Relaxed surfaces of Si19Te8 (R3c)

Miller indices refer to the conventional cell with roughly a = 14.9 Å, c = 18.4 Å. A slab's termination, or an adsorbate's site, needn't be the most stable one. Unless it was free, the lattice is the bulk crystal's, which may come from another functional.

A (21-31) slab (114 Si and 48 Te atoms), relaxed in r2SCAN with the first 78 atoms held:
162
Lattice="10.5473 0 0 0.26 23.6605 0 0 0 29.4986" pbc="T T F"
Si 5.123 11.535 11.437
Te 8.891 11.792 11.437
Si 0.565 19.256 11.439
Si 6.066 5.459 11.46
Si 1.633 6.823 11.591
Si 1.57 2.502 11.714
Te 7.103 18.606 11.831
Si 5.042 15.74 11.861
Si 8.287 22.087 11.939
Te 3.639 13.573 12.124
Si 0.174 14.221 12.24
Si 6.192 20.982 12.324
Si 8.548 15.165 12.517
Te 4.775 0.6 12.694
Si 6.844 2.166 12.729
Si 8.543 0.542 12.834
Te 1.743 10.388 12.832
Te 1.853 22.236 12.823
Te 9.439 4.55 12.94
Si 8.743 8.318 12.911
Te 1.685 16.224 12.903
Te 4.166 4.541 12.966
Te 4.993 8.214 13.219
Si 7.244 6.535 13.252
Si 5.752 10.676 13.535
Si 8.133 10.472 13.63
Si 10.483 18.695 13.635
Te 3.704 18.902 13.788
Si 1.97 6.321 13.899
Si 0.831 12.59 13.853
Si 8.723 17.148 13.858
Si 1.443 2.17 14.073
Si 5.054 16.619 14.086
Te 7.04 13.894 14.199
Te 8.999 20.741 14.298
Si 10.154 0.695 14.539
Si 5.535 21.33 14.591
Si 0.792 4.389 14.696
Si 2.926 13.248 14.821
Si 6.639 3.241 14.856
Te 10.267 7.649 14.926
Si 3.361 22.254 14.932
Si 3.276 0.984 15.037
Si 9.675 11.512 15.147
Si 3.469 7.55 15.235
Si 4.402 11.447 15.344
Si 6.89 17.525 15.339
Si 1.538 18.852 15.348
Te 7.045 23.333 15.253
Si 6.906 5.563 15.404
Si 3.443 15.48 15.364
Te 10.222 15.442 15.51
Si 10.402 22.324 15.801
Si 2.859 9.708 15.942
Si 5.036 2.094 16.138
Te 8.804 2.351 16.139
Si 0.478 9.814 16.14
Si 6.239 19.678 16.161
Si 1.806 21.043 16.292
Si 1.744 16.721 16.415
Te 7.016 9.165 16.533
Si 4.955 6.299 16.562
Si 8.2 12.646 16.64
Te 3.552 4.132 16.826
Si 0.088 4.779 16.942
Si 6.105 11.541 17.025
Si 8.462 5.724 17.219
Te 4.949 14.819 17.395
Si 7.017 16.385 17.431
Te 1.656 0.947 17.533
Te 1.767 12.795 17.525
Si 8.716 14.762 17.535
Te 1.598 6.783 17.604
Te 9.613 18.769 17.641
Si 8.916 22.538 17.612
Te 4.339 18.76 17.667
Te 5.166 22.433 17.92
Si 7.417 20.755 17.953
Te 7.001 4.404 6.866
Si 8.36 8.045 6.98
Te 7.932 14.017 7.132
Te 1.14 2.184 7.586
Te 4.69 11.039 7.641
Si 7.986 0.797 7.681
Si 6.763 6.647 8.03
Te 1.681 8.295 8.03
Te 5.043 17.131 8.066
Si 8.86 17.801 8.134
Te 1.964 19.929 8.088
Si 7.041 11.928 8.283
Si 10.187 0.273 8.379
Si 8.305 9.871 8.539
Si 7.278 16.078 8.648
Si 6.073 20.898 8.59
Si 7.98 2.991 8.759
Te 3.457 4.627 8.841
Si 1.828 15.683 8.972
Te 9.161 6.476 9.076
Si 4.827 2.333 9.173
Si 10.244 3.615 9.203
Si 0.948 21.955 9.257
Si 10.556 9.747 9.46
Si 7.911 19.556 9.453
Te 6.99 23.224 9.611
Si 5.076 6.669 9.703
Si 3.732 10.403 9.932
Si 3.198 8.061 10.107
Si 3.572 16.836 10.193
Te 10.33 17.017 10.154
Si 1.598 11.292 10.323
Si 6.812 12.748 10.445
Si 1.577 13.708 10.433
Si 9.698 20.87 10.442
Te 6.838 9.077 10.506
Si 2.836 19.152 10.476
Si 4.572 20.877 10.508
Si 2.921 22.639 10.511
Si 6.518 3.274 10.626
Si 1.475 4.605 10.583
Si 3.325 1.284 10.691
Te 10.059 1.333 10.806
Si 6.998 15.065 10.767
Si 10.173 8.02 11.038
Si 8.096 1.108 18.333
Si 5.64 1.327 18.349
Si 10.46 9.335 18.415
Te 3.615 9.402 18.446
Si 2.065 20.479 18.627
Si 0.676 3.178 18.652
Si 5.284 6.556 18.845
Si 1.538 16.523 18.755
Si 9.02 7.495 18.857
Te 6.94 4.525 18.986
Si 6.825 8.338 19.024
Te 8.91 11.373 19.081
Si 10.193 15.162 19.335
Si 2.918 3.795 19.357
Si 5.395 12.073 19.36
Si 3.421 15.232 19.44
Si 6.171 19.5 19.538
Si 6.932 17.286 19.595
Si 0.837 18.656 19.649
Si 3.041 6.187 19.723
Si 3.184 12.846 19.686
Te 10.397 21.832 19.748
Si 0.298 12.886 19.768
Si 3.701 21.684 19.897
Si 2.795 0.372 20
Si 0.449 0.528 19.991
Si 9.453 2.262 20.043
Si 1.622 9.625 20.058
Si 4.385 2.099 20.288
Si 5.646 9.933 20.295
Si 5.158 16.182 20.646
Te 10.071 6.366 20.859
Te 6.522 13.841 20.895
Te 8.942 16.628 21.035
Si 1.91 7.587 21.344
Si 1.741 11.765 21.254
Si 5.188 20.401 21.464
Te 4.06 18.018 22.085
Te 4.649 8.933 22.219
